Relaxed structures: Os(0001) on Ga2O3(010) (β-gallia structure)

The metal film is strained to fit the substrate, and the learned potential PET-MAD placed it. DFT then relaxed the substrate's upper half and the film's two nearest planes, with the rest of the film rigid.

The interface (48 Ga, 72 O and 80 Os atoms), relaxed in r2SCAN+rVV10:
200
Lattice="-1.3679 5.6304 0 -23.0365 -5.6304 0 0 0 27.1982" pbc="T T F"
O -24.006 -1.414 5.524
O -11.804 -1.414 5.524
O -20.525 -0.578 5.501
O -8.323 -0.578 5.501
O -16.081 0.574 5.5
O -3.879 0.575 5.5
O -12.6 1.412 5.524
O -0.398 1.412 5.524
O -19.581 -3.049 5.566
O -15.657 -2.587 5.566
O -8.747 2.581 5.566
O -4.823 3.044 5.566
Ga -18.702 -4.513 5.842
Ga -16.534 -1.121 5.843
Ga -22.324 -0.947 5.85
Ga -10.122 -0.947 5.85
Ga -14.282 0.945 5.849
Ga -2.08 0.945 5.849
Ga -7.867 1.117 5.842
Ga -5.7 4.509 5.843
Ga -22.439 -3.985 7.02
Ga -12.8 -1.646 7.02
Ga -11.604 1.645 7.02
Ga -1.965 3.984 7.02
Ga -15.487 -3.667 7.068
Ga -19.751 -1.966 7.067
O -17.896 -1.298 7.073
O -5.693 -1.298 7.073
O -18.71 1.295 7.074
O -6.508 1.295 7.074
Ga -4.653 1.963 7.068
Ga -8.916 3.665 7.067
O -21.756 -2.232 7.177
O -9.554 -2.232 7.177
O -14.159 -0.401 7.186
O -1.957 -0.401 7.186
O -22.448 0.399 7.186
O -10.246 0.399 7.186
O -14.849 2.23 7.177
O -2.647 2.23 7.177
O -23.347 -4.171 8.649
O -19.561 -3.133 8.649
O -15.678 -2.498 8.649
O -11.892 -1.46 8.649
Ga -16.916 -1.15 8.649
Ga -4.714 -1.149 8.649
Ga -22.253 -0.875 8.649
Ga -10.05 -0.875 8.649
O -20.263 -0.622 8.649
O -8.061 -0.622 8.649
O -16.343 0.622 8.649
O -4.141 0.622 8.649
Ga -14.354 0.874 8.649
Ga -2.152 0.874 8.649
Ga -19.691 1.15 8.649
Ga -7.489 1.15 8.649
O -12.513 1.46 8.649
O -8.727 2.498 8.649
O -4.843 3.133 8.649
O -1.057 4.171 8.649
Ga -22.322 -3.876 10.127
Ga -15.459 -3.752 10.111
Ga -19.769 -1.888 10.11
Ga -12.915 -1.764 10.128
O -14.175 -0.43 10.141
O -22.421 0.425 10.137
Ga -4.686 1.994 10.148
Ga -8.885 3.664 10.132
O -9.498 -2.276 10.172
O -21.728 -2.127 10.157
O -17.902 -1.366 10.178
O -5.716 -1.297 10.174
O -2.005 -0.233 10.208
O -10.194 0.248 10.2
O -18.679 1.327 10.159
O -6.487 1.326 10.175
Ga -11.463 1.578 10.152
O -14.876 2.113 10.165
O -2.706 2.292 10.179
Ga -2.107 4.064 10.154
O -11.808 -1.604 11.596
O -24.079 -1.23 11.624
O -20.24 -0.507 11.644
O -12.512 1.229 11.628
O -0.389 1.602 11.598
O -8.58 2.421 11.598
O -4.993 3.275 11.601
Ga -18.287 -4.39 11.737
O -19.403 -2.956 11.673
O -15.79 -2.749 11.703
Ga -9.973 -1.066 11.684
Ga -4.772 -0.967 11.746
O -7.927 -0.762 11.7
O -16.343 0.404 11.685
O -4.259 0.809 11.721
Ga -7.447 1.022 11.748
Ga -2.23 1.085 11.693
Ga -16.933 -1.341 11.768
Ga -22.274 -0.572 11.752
Ga -14.316 0.551 11.768
O -20.984 -4.752 13.071
O -21.775 -1.899 13.086
Ga -19.851 -1.779 13.06
O -14.209 -0.878 13.099
O -2.167 -0.124 13.144
O -9.964 0.167 13.114
Ga -16.787 1.638 13.095
O -14.824 1.882 13.097
Ga -4.726 2.243 13.114
O -2.811 2.612 13.075
O -10.765 3.052 13.058
Ga -8.876 3.47 13.089
Ga -22.545 -3.682 13.163
Ga -12.678 -1.981 13.164
Ga -11.495 1.286 13.16
Ga -2.032 4.355 13.172
O -18.751 1.147 13.332
O -6.589 1.454 13.339
O -5.59 -1.278 13.404
O -17.725 -1.436 13.461
Os -20.847 -4.532 15.194
Os -21.596 -1.568 15.25
Os -14.299 -1.079 15.211
Os -9.736 -0.075 15.201
Os -2.371 0.114 15.221
Os -19.483 0.566 15.246
Os -7.591 1.788 15.231
Os -5.831 3.882 15.232
Os -16.277 -3.109 15.339
Os -18.791 -2.329 15.273
Os -6.95 -0.966 15.284
Os -16.954 -0.49 15.264
Os -5.077 0.897 15.321
Os -14.914 1.614 15.254
Os -10.478 2.838 15.253
Os -3.007 2.835 15.251
Os -23.47 -3.514 15.388
Os -11.64 -2.054 15.36
Os -24.14 -0.76 15.366
Os -12.309 0.797 15.391
Os -20.429 -2.793 17.285
Os -13.212 -2.434 17.33
Os -15.809 -1.583 17.335
Os -8.581 -1.296 17.301
Os -18.495 -0.751 17.327
Os -3.935 -0.254 17.317
Os -21.092 0.055 17.293
Os -16.505 1.193 17.295
Os -9.254 1.49 17.274
Os -4.65 2.603 17.285
Os -7.298 3.399 17.317
Os -2.703 4.544 17.323
Os -22.365 -4.731 17.358
Os -17.808 -3.619 17.372
Os -23.059 -1.916 17.386
Os -11.2 -0.48 17.363
Os -13.887 0.357 17.36
Os -6.641 0.646 17.371
Os -2.018 1.703 17.363
Os -11.891 2.337 17.383
Os -20.845 -4.342 19.431
Os -23.491 -3.498 19.431
Os -16.238 -3.216 19.431
Os -18.884 -2.372 19.431
Os -11.631 -2.09 19.431
Os -21.529 -1.527 19.431
Os -14.276 -1.246 19.431
Os -7.023 -0.964 19.431
Os -24.175 -0.683 19.431
Os -16.922 -0.401 19.431
Os -9.669 -0.12 19.431
Os -2.416 0.162 19.431
Os -19.568 0.443 19.431
Os -12.315 0.725 19.431
Os -5.062 1.006 19.431
Os -14.96 1.569 19.431
Os -7.707 1.851 19.431
Os -10.353 2.695 19.431
Os -3.1 2.977 19.431
Os -5.746 3.822 19.431
Os -22.381 -4.718 21.586
Os -17.774 -3.592 21.586
Os -20.419 -2.747 21.586
Os -13.167 -2.466 21.586
Os -23.065 -1.903 21.586
Os -15.812 -1.621 21.586
Os -8.559 -1.34 21.586
Os -18.458 -0.777 21.586
Os -11.205 -0.495 21.586
Os -3.952 -0.214 21.586
Os -21.103 0.068 21.586
Os -13.851 0.349 21.586
Os -6.598 0.631 21.586
Os -16.496 1.194 21.586
Os -9.243 1.476 21.586
Os -1.99 1.757 21.586
Os -11.889 2.32 21.586
Os -4.636 2.602 21.586
Os -7.282 3.446 21.586
Os -2.674 4.572 21.586

The strained film alone (80 Os atoms), relaxed in r2SCAN+rVV10:
80
Lattice="-1.3679 5.6304 0 -23.0365 -5.6304 0 0 0 27.1982" pbc="T T F"
Os -20.831 -4.392 15.288
Os -23.496 -3.468 15.289
Os -16.248 -3.157 15.289
Os -18.873 -2.391 15.289
Os -11.625 -2.132 15.285
Os -21.539 -1.467 15.29
Os -14.279 -1.202 15.29
Os -7.015 -0.956 15.29
Os -24.167 -0.709 15.284
Os -16.909 -0.471 15.285
Os -9.658 -0.164 15.29
Os -2.42 0.204 15.291
Os -19.563 0.461 15.291
Os -12.315 0.755 15.288
Os -5.048 0.959 15.287
Os -14.956 1.537 15.287
Os -7.708 1.855 15.288
Os -10.351 2.722 15.29
Os -3.091 2.938 15.286
Os -5.759 3.869 15.29
Os -22.398 -4.727 17.322
Os -17.782 -3.593 17.327
Os -20.441 -2.757 17.321
Os -13.186 -2.475 17.324
Os -23.075 -1.901 17.329
Os -15.816 -1.619 17.333
Os -8.571 -1.344 17.332
Os -18.474 -0.785 17.325
Os -11.223 -0.505 17.322
Os -3.96 -0.214 17.332
Os -21.108 0.071 17.33
Os -13.858 0.351 17.328
Os -6.612 0.631 17.327
Os -16.518 1.181 17.323
Os -9.258 1.47 17.32
Os -1.999 1.762 17.328
Os -11.897 2.32 17.33
Os -4.654 2.596 17.323
Os -7.294 3.441 17.325
Os -2.693 4.563 17.322
Os -20.845 -4.342 19.431
Os -23.491 -3.498 19.431
Os -16.238 -3.216 19.431
Os -18.884 -2.372 19.431
Os -11.631 -2.09 19.431
Os -21.529 -1.527 19.431
Os -14.276 -1.246 19.431
Os -7.023 -0.964 19.431
Os -24.175 -0.683 19.431
Os -16.922 -0.401 19.431
Os -9.669 -0.12 19.431
Os -2.416 0.162 19.431
Os -19.568 0.443 19.431
Os -12.315 0.725 19.431
Os -5.062 1.006 19.431
Os -14.96 1.569 19.431
Os -7.707 1.851 19.431
Os -10.353 2.695 19.431
Os -3.1 2.977 19.431
Os -5.746 3.822 19.431
Os -22.381 -4.718 21.586
Os -17.774 -3.592 21.586
Os -20.419 -2.747 21.586
Os -13.167 -2.466 21.586
Os -23.065 -1.903 21.586
Os -15.812 -1.621 21.586
Os -8.559 -1.34 21.586
Os -18.458 -0.777 21.586
Os -11.205 -0.495 21.586
Os -3.952 -0.214 21.586
Os -21.103 0.068 21.586
Os -13.851 0.349 21.586
Os -6.598 0.631 21.586
Os -16.496 1.194 21.586
Os -9.243 1.476 21.586
Os -1.99 1.757 21.586
Os -11.889 2.32 21.586
Os -4.636 2.602 21.586
Os -7.282 3.446 21.586
Os -2.674 4.572 21.586

The substrate's slab alone (48 Ga and 72 O atoms), relaxed in r2SCAN+rVV10:
120
Lattice="-1.3679 5.6304 0 -23.0365 -5.6304 0 0 0 27.1982" pbc="T T F"
O -24.006 -1.414 5.524
O -11.804 -1.414 5.524
O -20.525 -0.578 5.501
O -8.323 -0.578 5.501
O -16.081 0.574 5.5
O -3.879 0.575 5.5
O -12.6 1.412 5.524
O -0.398 1.412 5.524
O -19.581 -3.049 5.566
O -15.657 -2.587 5.566
O -8.747 2.581 5.566
O -4.823 3.044 5.566
Ga -18.702 -4.513 5.842
Ga -16.534 -1.121 5.843
Ga -22.324 -0.947 5.85
Ga -10.122 -0.947 5.85
Ga -14.282 0.945 5.849
Ga -2.08 0.945 5.849
Ga -7.867 1.117 5.842
Ga -5.7 4.509 5.843
Ga -22.439 -3.985 7.02
Ga -12.8 -1.646 7.02
Ga -11.604 1.645 7.02
Ga -1.965 3.984 7.02
Ga -15.487 -3.667 7.068
Ga -19.751 -1.966 7.067
O -17.896 -1.298 7.073
O -5.693 -1.298 7.073
O -18.71 1.295 7.074
O -6.508 1.295 7.074
Ga -4.653 1.963 7.068
Ga -8.916 3.665 7.067
O -21.756 -2.232 7.177
O -9.554 -2.232 7.177
O -14.159 -0.401 7.186
O -1.957 -0.401 7.186
O -22.448 0.399 7.186
O -10.246 0.399 7.186
O -14.849 2.23 7.177
O -2.647 2.23 7.177
O -23.347 -4.171 8.649
O -19.561 -3.133 8.649
O -15.678 -2.498 8.649
O -11.892 -1.46 8.649
Ga -16.916 -1.15 8.649
Ga -4.714 -1.149 8.649
Ga -22.253 -0.875 8.649
Ga -10.05 -0.875 8.649
O -20.263 -0.622 8.649
O -8.061 -0.622 8.649
O -16.343 0.622 8.649
O -4.141 0.622 8.649
Ga -14.354 0.874 8.649
Ga -2.152 0.874 8.649
Ga -19.691 1.15 8.649
Ga -7.489 1.15 8.649
O -12.513 1.46 8.649
O -8.727 2.498 8.649
O -4.843 3.133 8.649
O -1.057 4.171 8.649
Ga -22.348 -3.972 10.142
Ga -15.464 -3.692 10.11
Ga -19.775 -1.939 10.109
Ga -12.889 -1.661 10.142
Ga -11.514 1.659 10.142
Ga -4.63 1.939 10.11
Ga -8.941 3.692 10.109
Ga -2.055 3.969 10.142
O -21.763 -2.199 10.19
O -9.561 -2.199 10.19
O -17.939 -1.361 10.161
O -5.736 -1.361 10.161
O -14.079 -0.27 10.19
O -1.877 -0.27 10.19
O -22.528 0.269 10.191
O -10.326 0.269 10.191
O -18.669 1.36 10.161
O -6.466 1.36 10.161
O -14.844 2.198 10.19
O -2.642 2.198 10.19
O -19.576 -3.212 11.593
O -15.664 -2.42 11.594
O -20.268 -0.577 11.609
O -8.066 -0.577 11.609
O -16.339 0.575 11.61
O -4.137 0.575 11.61
O -8.741 2.419 11.593
O -4.829 3.21 11.594
O -23.309 -4.104 11.739
O -11.931 -1.528 11.741
O -12.474 1.526 11.739
O -1.097 4.102 11.741
Ga -17.015 -1.172 11.786
Ga -4.813 -1.172 11.786
Ga -22.278 -0.876 11.776
Ga -10.076 -0.876 11.776
Ga -14.329 0.873 11.776
Ga -2.127 0.873 11.776
Ga -19.592 1.171 11.786
Ga -7.39 1.171 11.786
Ga -15.546 -3.769 12.923
Ga -19.693 -1.863 12.923
Ga -4.712 1.861 12.923
Ga -8.859 3.767 12.923
Ga -21.94 -3.932 12.951
Ga -13.301 -1.701 12.951
Ga -11.105 1.698 12.951
Ga -2.467 3.93 12.951
O -21.495 -2.228 13.281
O -9.293 -2.228 13.281
O -18.015 -1.404 13.276
O -5.813 -1.404 13.276
O -14.177 -0.242 13.257
O -1.974 -0.242 13.257
O -22.43 0.24 13.257
O -10.228 0.24 13.257
O -18.593 1.404 13.276
O -6.391 1.404 13.276
O -15.113 2.227 13.282
O -2.911 2.227 13.282

The strained film alone (80 Os atoms), relaxed in r2SCAN+rVV10:
80
Lattice="-1.3679 5.6304 0 -23.0365 -5.6304 0 0 0 27.1982" pbc="T T F"
Os -21.767 -4.504 15.656
Os -17.159 -3.378 15.656
Os -19.805 -2.533 15.656
Os -12.552 -2.251 15.656
Os -22.451 -1.689 15.656
Os -15.198 -1.407 15.656
Os -7.945 -1.125 15.656
Os -17.843 -0.562 15.656
Os -10.59 -0.281 15.656
Os -3.337 0.001 15.656
Os -20.489 0.282 15.656
Os -13.236 0.564 15.656
Os -5.983 0.845 15.656
Os -15.882 1.408 15.656
Os -8.629 1.69 15.656
Os -1.376 1.971 15.656
Os -11.274 2.534 15.656
Os -4.021 2.816 15.656
Os -6.667 3.66 15.656
Os -2.06 4.786 15.656
Os -18.708 -3.756 17.697
Os -21.354 -2.912 17.697
Os -14.101 -2.63 17.697
Os -16.746 -1.786 17.697
Os -9.493 -1.504 17.697
Os -19.392 -0.941 17.697
Os -12.139 -0.66 17.697
Os -4.886 -0.378 17.697
Os -22.038 -0.097 17.697
Os -14.785 0.185 17.697
Os -7.532 0.466 17.697
Os -0.279 0.748 17.697
Os -17.43 1.029 17.697
Os -10.177 1.311 17.697
Os -2.924 1.592 17.697
Os -12.823 2.155 17.697
Os -5.57 2.437 17.697
Os -8.216 3.281 17.697
Os -0.963 3.563 17.697
Os -3.608 4.408 17.697
Os -21.76 -4.501 19.794
Os -17.153 -3.375 19.794
Os -19.798 -2.531 19.794
Os -12.545 -2.249 19.794
Os -22.444 -1.686 19.794
Os -15.191 -1.405 19.794
Os -7.938 -1.123 19.794
Os -17.837 -0.56 19.794
Os -10.584 -0.279 19.794
Os -3.331 0.003 19.794
Os -20.482 0.284 19.794
Os -13.229 0.566 19.794
Os -5.976 0.847 19.794
Os -15.875 1.41 19.794
Os -8.622 1.692 19.794
Os -1.369 1.973 19.794
Os -11.268 2.536 19.794
Os -4.015 2.818 19.794
Os -6.66 3.663 19.794
Os -2.053 4.789 19.794
Os -18.688 -3.751 21.95
Os -21.334 -2.906 21.95
Os -14.081 -2.625 21.95
Os -16.727 -1.78 21.95
Os -9.474 -1.498 21.95
Os -19.372 -0.936 21.95
Os -12.12 -0.654 21.95
Os -4.867 -0.373 21.95
Os -22.018 -0.091 21.95
Os -14.765 0.191 21.95
Os -7.512 0.472 21.95
Os -0.259 0.754 21.95
Os -17.411 1.035 21.95
Os -10.158 1.317 21.95
Os -2.905 1.598 21.95
Os -12.803 2.161 21.95
Os -5.551 2.443 21.95
Os -8.196 3.287 21.95
Os -0.943 3.569 21.95
Os -3.589 4.413 21.95
